Relaxed structures: amorphous Al54Ba25Si16Sr5 oxide

A learned potential made each cell by melting and quenching, and DFT then relaxed it at 0 K.

A cell of the glass, with its volume free (Al22Ba10O59Si7Sr2), relaxed in r2SCAN+rVV10:
100
Lattice="11.3142 0 0 0 11.3142 0 0 0 11.3142" pbc="T T T"
O 10.979 0.108 0.159
Al 5.798 4.075 0.394
O 8.401 10.952 0.51
O 11.128 2.913 0.56
Ba 7.357 8.225 0.598
Ba 1.016 8.628 0.787
O 9.908 6.962 0.945
O 2.615 2.867 1.029
O 5.243 10.115 0.971
Sr 8.787 3.757 1.091
O 2.833 6.66 1.052
O 5.312 2.684 1.341
O 6.662 5.315 1.285
Al 11.104 1.422 1.411
Si 8.648 0.122 2.086
O 9.455 1.531 2.072
Al 3.816 2.284 2.164
O 7.158 0.44 2.522
O 3.501 0.489 2.524
Al 4.491 10.31 2.517
Al 9.581 6.572 2.64
Al 3.546 7.166 2.577
O 0.875 1.288 2.7
O 3.378 8.947 2.737
O 9.551 10.268 2.727
Si 6.542 5.853 2.843
Ba 1.272 4.303 2.866
O 7.842 6.838 2.917
O 9.942 4.909 3.018
O 5.158 6.675 2.967
Al 1.942 0.178 3.451
O 10.516 7.733 3.544
O 1.091 9.825 3.51
O 3.77 3.34 3.566
O 6.583 4.558 3.821
O 2.313 6.811 3.799
Al 10.664 9.428 3.762
O 5.519 10.403 3.979
Al 6.662 0.449 4.186
Al 2.238 8.524 4.423
Al 5.286 3.497 4.474
O 6.003 1.92 4.72
O 8.229 0.352 5.012
Ba 8.878 3.196 4.952
O 2.365 0.402 5.093
O 3.736 8.589 5.375
Al 5.296 9.318 5.354
O 10.784 1.105 5.493
O 6.676 8.27 5.494
O 10.248 9.9 5.45
Si 9.586 0.066 5.802
Ba 10.505 6.464 5.905
O 1.19 8.34 5.879
O 10.995 4.033 5.996
O 4.916 3.993 6.1
Al 1.118 0.875 6.183
Ba 3.582 5.936 6.251
Al 0.137 9.396 6.757
O 5.291 10.372 6.769
Si 6.893 7.57 6.938
Ba 4.394 1.751 7.02
O 1.759 2.271 7.007
O 8.064 6.465 6.971
O 0.989 10.805 7.344
O 9.318 0.073 7.403
Al 0.59 3.538 7.376
O 8.415 2.658 7.612
O 5.464 7.193 7.585
O 10.482 8.376 7.729
O 1.216 5.22 7.873
O 7.522 8.909 7.933
Ba 3.271 8.928 7.961
Al 6.345 10.255 8.137
Si 8.473 1.21 8.252
O 6.982 0.555 8.395
Sr 7.811 4.746 8.74
Al 9.096 8.52 8.722
O 11.298 2.805 8.859
Si 1.488 5.813 9.358
O 2.909 6.576 9.407
O 5.313 10.074 9.516
Ba 1.598 0.715 9.594
O 3.622 2.229 9.708
O 9.121 1.082 9.784
O 8.716 7.154 9.752
O 9.581 9.723 9.922
O 0.363 6.786 10.013
Al 11.213 3.649 10.332
O 1.575 4.464 10.353
O 9.85 4.738 10.364
O 7.009 3.484 10.632
Al 10.047 6.446 10.608
O 2.753 9.684 10.574
Si 9.572 11.113 10.681
Al 3.105 3.472 10.795
Ba 6.071 0.999 10.907
O 4.352 4.764 10.941
Al 3.839 6.46 10.937
Al 4.448 9.395 10.889
O 5 7.721 10.955

A cell of the glass, with its volume free (Al22Ba10O57Si6Sr2), relaxed in r2SCAN+rVV10:
97
Lattice="11.1612 0 0 0 11.1612 0 0 0 11.1612" pbc="T T T"
O 8.635 3.689 0.02
O 2.116 10.267 0.018
Al 7.064 2.947 0.263
O 0.063 8.71 0.311
Al 1.164 2.581 0.51
O 5.816 4.174 0.675
Al 0.482 7.06 0.84
O 2.244 7.196 0.887
Al 2.665 0.432 0.971
Al 8.72 0.738 1.13
O 7.092 1.43 1.127
O 7.164 8.782 1.056
O 0.557 3.843 1.549
Sr 7.03 6.148 1.546
O 4.149 11.151 1.696
O 1.449 1.306 1.93
O 9.595 1.967 2.006
O 9.036 10.436 2.131
Al 10.124 3.622 2.238
Si 7.946 9.226 2.426
O 0.148 7.02 2.535
Ba 4.729 2.378 2.562
O 9.154 5.076 2.563
O 8.666 7.833 2.942
Sr 4.725 9.131 2.915
O 5.165 6.624 2.972
Ba 2.372 5.701 3.126
Al 9.805 6.558 3.237
Ba 0.615 9.656 3.152
Al 1.115 2.138 3.546
O 6.991 9.759 3.611
O 2.571 3.027 3.897
O 10.873 3.338 3.908
O 2.706 8.431 4.076
O 6.433 1.835 4.196
Ba 9.043 1.07 4.373
O 0.544 0.777 4.492
Si 5.205 6.462 4.593
O 6.691 5.744 4.924
O 10.33 6.245 4.925
O 4.007 5.554 5.139
Al 10.35 4.431 5.178
O 5.109 7.961 5.272
O 8.681 3.881 5.382
O 10.206 9.113 5.602
Si 6.219 1.757 5.767
Al 3.296 8.412 5.754
Si 7.325 4.6 5.876
Ba 7.475 9.136 6.016
Al 10.867 7.593 6.103
O 4.784 1.249 6.323
O 6.281 3.393 6.285
Ba 3.106 3.517 6.321
O 1.485 7.842 6.426
O 3.277 10.074 6.375
O 7.411 0.906 6.467
O 0.281 4.307 6.503
Ba 0.864 10.964 6.772
O 7.811 5.324 7.266
Al 4.408 10.986 7.331
O 3.777 7.633 7.551
O 10.485 6.903 7.688
Al 11.156 5.313 7.882
O 5.649 9.869 7.911
Al 2.111 7.345 7.976
O 1.672 2.048 8.206
O 10.248 1.389 8.323
Ba 8.038 2.597 8.295
O 6.778 7.564 8.279
O 1.726 5.658 8.373
Al 5.141 8.282 8.481
Si 7.125 6.011 8.581
O 3.867 0.454 8.863
O 10.289 4.165 8.94
O 5.848 5.169 8.941
Al 0.236 2.643 9.07
O 3.751 3.481 9.119
Al 3.026 1.866 9.321
O 0.095 10.119 9.348
Al 2.528 4.677 9.606
O 1.931 8.152 9.574
Al 10.334 0.422 9.777
O 8.197 5.985 9.801
O 6.152 2.561 9.957
Al 5.136 4.114 10.113
Ba 8.999 8.436 10.113
O 1.268 3.715 10.217
O 4.685 8.264 10.195
Al 9.531 4.94 10.381
Si 1.092 9.351 10.393
O 3.696 5.594 10.489
O 8.86 0.082 10.617
O 0.072 1.628 10.633
Al 3.337 7.308 10.716
Ba 5.723 10.897 10.652
O 10.533 6.188 11.008
O 2.839 1.861 11.098

A cell of the glass, with its volume free (Al22Ba10O59Si7Sr2), relaxed in r2SCAN+rVV10:
100
Lattice="11.2988 0 0 0 11.2988 0 0 0 11.2988" pbc="T T T"
Al 8.87 9.156 0.002
Ba 2.379 4.618 0.085
Al 8.794 0.942 0.351
Al 3.212 1.238 0.415
O 3.273 10.738 0.55
O 7.11 4.468 0.587
O 5.986 6.976 0.63
O 7.047 0.939 0.738
O 8.946 7.579 0.737
O 1.751 1.998 1.037
Al 0.301 1.065 1.14
O 8.954 10.632 1.071
O 10.009 1.996 1.209
Al 4.291 7.12 1.23
Al 6.976 10.322 1.188
O 4.443 2.042 1.374
O 10.416 4.674 1.514
O 0.96 8.643 1.465
Al 7.404 7.526 1.617
Si 3.881 10.096 1.929
Al 5.814 1.254 2.01
O 5.367 10.812 1.979
Si 10.003 3.321 2.24
O 4.058 5.677 2.192
O 4.189 8.549 2.194
Al 7.314 4.715 2.296
O 7.288 9.063 2.423
Sr 10.746 6.902 2.546
O 0.253 0.108 2.558
Al 1.061 9.897 2.669
O 8.46 3.441 2.778
O 7.725 6.315 2.832
O 2.754 10.432 3.078
O 6.776 1.31 3.406
O 11.037 2.97 3.43
O 6.171 4.072 3.517
Al 4.648 5.053 3.753
Ba 8.838 10.949 4.046
Ba 2.223 1.627 4.061
Al 7.295 2.768 4.132
O 0.924 5.538 4.091
O 0.358 9.082 4.07
O 3.43 4.063 4.579
Al 11.105 4.259 4.626
O 4.997 6.354 4.871
Ba 2.988 8.078 4.855
O 8.775 2.216 5.037
Sr 7.019 7.517 5.024
O 9.653 4.937 5.203
O 4.555 0.584 5.313
Al 2.113 4.965 5.298
O 6.691 10.004 5.484
O 0.211 0.012 5.62
Si 0.036 9.636 5.612
O 0.973 3.657 5.882
O 9.803 9.224 5.937
O 6.578 2.496 5.986
Si 5.303 10.573 6.074
Si 8.129 2.172 6.503
O 4.263 9.437 6.496
Al 5.132 1.665 6.587
O 2.349 6.089 6.582
O 1.185 9.132 6.614
Al 9.166 4.817 6.849
O 7.739 5.834 6.889
Al 0.669 0.559 7.222
O 8.55 0.815 7.271
O 5.646 0.185 7.498
Ba 4.616 5.459 7.493
O 8.532 3.307 7.571
Al 0.538 3.669 7.622
O 2.3 0.838 7.657
O 11.062 2.075 7.685
O 4.376 2.761 7.673
O 10.613 4.893 7.888
O 6.311 7.71 7.906
Ba 7.963 9.738 8.046
Ba 0.253 7.325 8.072
Si 7.491 6.686 8.279
Al 9.733 1.288 8.512
O 10.93 11.071 8.478
Al 2.944 2.21 8.557
O 1.858 3.573 8.749
O 8.907 7.321 8.695
Ba 3.746 10.014 8.965
O 7.062 5.614 9.438
O 1.301 9.311 9.908
Si 0.01 10.312 9.916
O 8.883 1.426 9.992
O 3.582 1.523 10.036
Ba 6.092 2.526 9.971
O 10.01 9.387 10.054
O 4.677 4.723 10.31
Ba 9.61 5.392 10.488
O 0.578 6.607 10.727
Al 6.085 5.518 10.901
O 7.172 9.542 10.906
O 0.113 0.209 10.959
O 3.168 7.417 11.223
Al 1.509 7.994 11.216

A cell of the glass, with its volume free (Al22Ba11O58Si6Sr2), relaxed in r2SCAN+rVV10:
99
Lattice="11.2852 0 0 0 11.2852 0 0 0 11.2852" pbc="T T T"
Al 2.731 8.637 0.088
O 4.57 1.178 0.311
O 1.003 8.926 0.354
O 1.94 1.016 0.478
O 10.149 4.75 0.628
Si 11.255 7.713 0.619
Al 8.295 0.292 0.829
O 1.439 3.768 0.916
Ba 5.588 6.72 1.02
O 5.372 3.965 1.206
O 7.165 8.712 1.153
O 0.969 6.556 1.335
Sr 5.519 10.385 1.442
Al 0.339 4.886 1.585
O 3.39 8.176 1.629
Al 1.903 2.315 1.71
Ba 7.947 3.556 1.728
O 9.357 10.498 1.655
O 10.208 7.976 1.825
Al 8.677 8.86 1.951
O 7.278 0.992 2.071
Al 4.207 4.067 2.505
Al 2.398 6.977 2.463
Ba 0.694 10.546 2.477
O 0.506 1.822 2.639
O 3.312 5.536 2.553
O 3.297 2.603 2.684
O 0.025 4.617 3.293
Al 11.058 2.927 3.734
O 8.416 8.663 3.696
O 6.025 6.991 3.817
O 9.374 2.552 3.905
O 5.762 9.943 3.881
O 5.069 4.118 4.026
O 1.797 7.502 3.993
O 2.559 0.091 4.211
Ba 4.903 1.251 4.218
Ba 8.571 11.278 4.193
Al 6.75 8.53 4.319
O 7.669 4.627 4.42
Ba 10.549 7.039 4.523
Al 6.131 5.419 4.592
O 11.056 11.278 5.001
Al 8.362 3.235 5.14
Ba 3.582 9 5.177
Al 1.329 0.664 5.312
O 0.582 2.725 5.347
Ba 2.79 4.886 5.259
O 7.369 1.882 5.721
O 6.966 8.703 6.103
O 5.421 5.707 6.191
O 8.903 6.407 6.399
O 9.492 3.748 6.485
Si 11.168 3.433 6.698
O 0.486 4.969 6.779
Al 8.372 8.003 6.828
O 2.035 0.406 6.888
O 9.816 8.953 6.853
O 4.938 0.92 7.08
Al 6.427 1.855 7.209
O 2.578 6.534 7.34
Ba 10.008 0.167 7.485
O 3.048 3.115 7.477
O 5.985 3.457 7.51
Si 5.739 5.009 7.602
Al 8.887 5.15 7.573
Al 3.287 1.387 7.672
O 3.96 8.792 7.673
O 11.278 2.403 7.872
Si 1.18 5.993 7.976
O 7.179 5.554 8.203
O 0.204 7.237 8.163
O 7.537 1.176 8.446
Ba 5.994 9.927 8.465
O 4.49 5.403 8.596
Al 3.951 7.271 8.614
Al 10.237 8.393 8.614
Sr 1.899 9.736 8.625
O 8.397 7.947 8.687
Al 3.165 4.163 8.893
O 9.713 4.913 9.065
O 1.586 4.948 9.155
O 10.862 9.907 9.159
O 3.071 0.695 9.299
Al 7.212 6.865 9.46
O 5.632 7.551 9.478
O 2.912 7.665 9.983
Si 7.511 1.402 10.067
Ba 0.071 2.808 10.287
O 3.673 3.314 10.265
O 6.611 2.669 10.441
Al 9.513 5.721 10.601
O 10.446 7.248 10.586
O 7.109 11.231 10.752
Si 3.246 0.549 10.901
O 8.936 1.56 10.927
O 7.819 6.072 10.884
O 3.45 10.212 11.081
Al 5.03 2.849 11.17

A cell of the glass, with its volume free (Al22Ba10O59Si7Sr2), relaxed in r2SCAN+rVV10:
100
Lattice="11.4657 0 0 0 11.4657 0 0 0 11.4657" pbc="T T T"
O 0.167 2.878 0.143
O 10.054 9.233 0.093
Si 10.866 4.27 0.21
O 4.32 7.546 0.267
Al 3.149 8.946 0.533
Ba 9.765 1.1 0.59
Al 0.29 9.524 0.564
O 9.338 4.151 0.708
O 0.506 11.201 0.769
Ba 5.11 0.591 1.171
O 2.82 1.815 1.246
O 0.205 5.276 1.259
O 5.559 5.183 1.489
Al 4.386 6.443 1.717
O 2.739 5.898 1.812
Al 9.587 9.113 1.798
O 3.549 9.453 2.138
O 6.922 2.723 2.225
O 8.518 7.869 2.267
O 11.391 8.85 2.264
Si 1.358 5.346 2.389
Si 2.82 2.577 2.62
O 9.192 10.575 2.642
Al 5.767 3.923 2.709
Ba 8.837 5.547 2.725
O 9.45 1.988 2.947
O 4.301 3.053 2.949
O 1.646 3.786 3.034
Al 7.732 1.61 3.326
O 4.708 7.203 3.426
O 6.556 0.287 3.485
O 0.695 6.298 3.526
Al 0.631 8.034 3.605
Al 3.809 8.8 3.701
O 2.314 1.657 3.929
Ba 11.413 11.282 3.911
O 6.335 4.881 4.11
Ba 7.702 9.095 4.286
O 2.191 8.468 4.41
Al 9.818 2.761 4.471
O 3.546 5.023 4.694
Al 5.045 5.905 4.657
O 9.952 4.492 4.813
O 4.905 9.697 4.775
Al 1.339 2.992 4.868
O 8.204 2.09 5.045
O 11.323 2.178 4.996
Al 5.709 11.317 4.978
O 11.27 8.645 5.103
Al 2.976 1.04 5.511
O 4.665 1.043 5.621
O 1.171 4.621 5.678
O 8.715 7.236 5.81
Si 2.639 5.294 5.961
O 2.098 11.12 5.968
Al 10.963 5.178 6.124
Al 1.315 8.029 6.08
O 6.987 11.13 6.172
Al 8.334 0.781 6.291
O 2.312 2.462 6.313
O 9.854 11.406 6.282
O 5.305 6.256 6.439
O 2.581 6.81 6.411
Al 10.124 7.998 6.422
Ba 7.765 4.707 6.477
O 11.456 6.803 6.688
Sr 4.286 8.626 7.056
O 3.433 4.589 7.285
O 10.079 4.606 7.496
O 1.816 8.898 7.505
O 8.134 1.925 7.618
Al 1.942 10.645 7.642
Si 4.806 5.423 7.82
O 10.07 9.067 7.802
Al 10.427 10.821 7.862
Al 2.429 3.135 7.956
Ba 5.513 1.626 8.168
O 5.888 4.373 8.305
O 3.611 10.754 8.373
O 1.114 4.069 8.503
O 0.558 11.26 8.462
Al 10.897 3.929 8.869
O 4.254 6.47 8.937
O 9.221 11.449 9.047
Si 8.811 1.583 9.068
O 3.246 2.175 9.071
O 10.201 2.391 9.253
Ba 1.228 6.794 9.372
O 5.131 8.925 9.375
Si 4.495 10.404 9.716
Ba 8.219 9.014 9.759
O 5.698 11.388 10.068
O 7.768 1.939 10.232
O 10.823 5.073 10.231
O 6.85 6.871 10.236
Al 5.225 7.351 10.178
Sr 1.609 1.209 10.664
Ba 7.171 4.397 10.876
O 3.543 10.348 11.024
O 1.565 8.482 11.429

A cell of the glass, with its volume free (Al22Ba10O57Si6Sr2), relaxed in r2SCAN+rVV10:
97
Lattice="11.5478 0 0 0 11.5478 0 0 0 11.5478" pbc="T T T"
O 11.203 5.168 0.019
O 8.187 5.656 0.015
Al 9.582 4.592 0.27
O 1.911 9.813 0.342
Sr 1.136 2.166 0.388
O 5.384 3.639 0.461
O 2.389 4.647 0.515
Al 5.218 8.846 0.504
O 8.566 8.157 0.729
Al 9.37 0.989 1.047
Al 3.836 0.834 1.075
O 5.559 0.906 1.104
Al 3.816 3.965 1.278
Al 0.889 5.204 1.269
O 7.808 1.702 1.444
Al 6.232 2.541 1.501
O 6.214 9.853 1.545
O 8.651 10.931 1.506
O 3.868 8.568 1.632
Al 6.938 0.007 1.775
O 3.264 2.317 1.784
Si 2.652 9.664 1.784
O 10.632 1.682 2.036
O 9.504 4.135 2.031
Al 8.769 9.246 2.092
O 0.835 6.637 2.244
O 10.487 9.066 2.239
O 3.224 11.143 2.207
O 0.54 3.797 2.345
Si 10.65 3.173 2.731
O 4.177 4.808 2.784
Al 0.165 8.071 2.931
O 1.629 9.131 2.919
O 6.059 2.897 3.209
Al 6.208 9.691 3.33
Ba 8.404 6.117 3.38
O 7.744 8.771 3.471
O 6.689 11.368 3.542
Ba 3.24 6.933 3.585
Al 5.219 4.186 4.02
Sr 3.3 1.509 4.232
O 10.319 2.938 4.295
O 5.004 9.127 4.431
O 11.119 7.974 4.552
O 6.309 5.356 4.748
Ba 7.845 1.846 4.756
Ba 0.705 10.6 4.925
O 1.206 1.6 5.403
O 4.311 3.482 5.4
O 3.353 11.012 5.548
O 9.645 5.719 5.554
Al 11.199 2.29 5.714
O 2.811 8.43 5.712
Si 4.028 9.558 5.742
Al 10.777 6.997 5.92
O 3.402 5.817 6.218
O 10.208 0.865 6.252
Ba 7.402 9.398 6.252
Al 6.711 5.214 6.457
O 7.878 3.886 6.654
O 0.675 6.477 6.684
Al 2.293 7.069 6.726
O 7.69 0.324 6.778
Si 3.919 4.358 6.772
Al 9.544 4.485 6.82
O 10.95 3.488 6.932
O 4.99 9.346 7.024
O 0.543 9.569 7.114
O 7.188 6.726 7.234
O 9.69 7.91 7.153
Si 9.142 0.472 7.457
O 5.368 4.694 7.511
O 2.905 3.638 7.767
Al 10.598 9.203 7.924
Ba 2.02 1.24 7.99
O 9.537 10.551 8.085
Al 8.657 6.842 8.203
O 9.442 5.314 8.4
O 2.509 7.582 8.39
Al 1.447 8.962 8.534
O 9.135 1.592 8.637
Ba 5.043 7.592 8.852
Ba 0.66 4.936 8.962
O 2.153 10.399 9.149
O 11.443 8.49 9.292
Ba 7.221 3.502 9.368
O 0.361 2.358 9.661
O 8.106 7.581 9.697
Al 10.243 1.967 9.945
Al 3.002 10.497 10.622
O 4.498 9.597 10.673
O 9.313 3.178 10.839
O 3.072 0.645 11.077
O 10.248 0.655 11.133
Si 7.761 7.202 11.254
Ba 10.833 9.706 11.305
O 6.149 7.46 11.469
